Relaxed structures: Ba2AuS2Br

In Ba2AuS2Br, a fraction x of the Br atoms was replaced by Cl. Every composition used one cell of 12 atoms with 2 of these sites, and the atoms and the lattice relaxed.

Ba2AuS2Br (R-3m), relaxed in PBEsol (GPAW):
{"group": "R-3m", "cell": {"a": 5.043, "c": 30.024}, "sites": [["Au", "3a", 0, 0, 0], ["Ba", "6c", 0, 0, 0.2343], ["Br", "3b", 0, 0, 0.5], ["S", "6c", 0, 0, 0.0763]]}

Ba2AuS2Cl (C2/m), relaxed in PBEsol (GPAW) (doubtful: the cells may differ in a second way, such as a distortion that only some of them made, so their differences needn't come from the stated change):
{"group": "C2/m", "cell": {"a": 9.058, "b": 5.353, "c": 8.191, "beta": 100.42}, "sites": [["Au", "2a", 0, 0, 0], ["Ba", "4i", 0.1933, 0, 0.6753], ["Cl", "2d", 0, 0.5, 0.5], ["S", "4i", 0.14, 0, 0.2633]]}

Ba2AuS2Cl (C2/m), relaxed in r2SCAN (VASP) (doubtful: the cells may differ in a second way, such as a distortion that only some of them made, so their differences needn't come from the stated change):
{"group": "C2/m", "cell": {"a": 9.105, "b": 5.373, "c": 8.322, "beta": 99.86}, "sites": [["Au", "2a", 0, 0, 0], ["Ba", "4i", 0.193, 0, 0.6772], ["Cl", "2d", 0, 0.5, 0.5], ["S", "4i", 0.1401, 0, 0.2568]]}
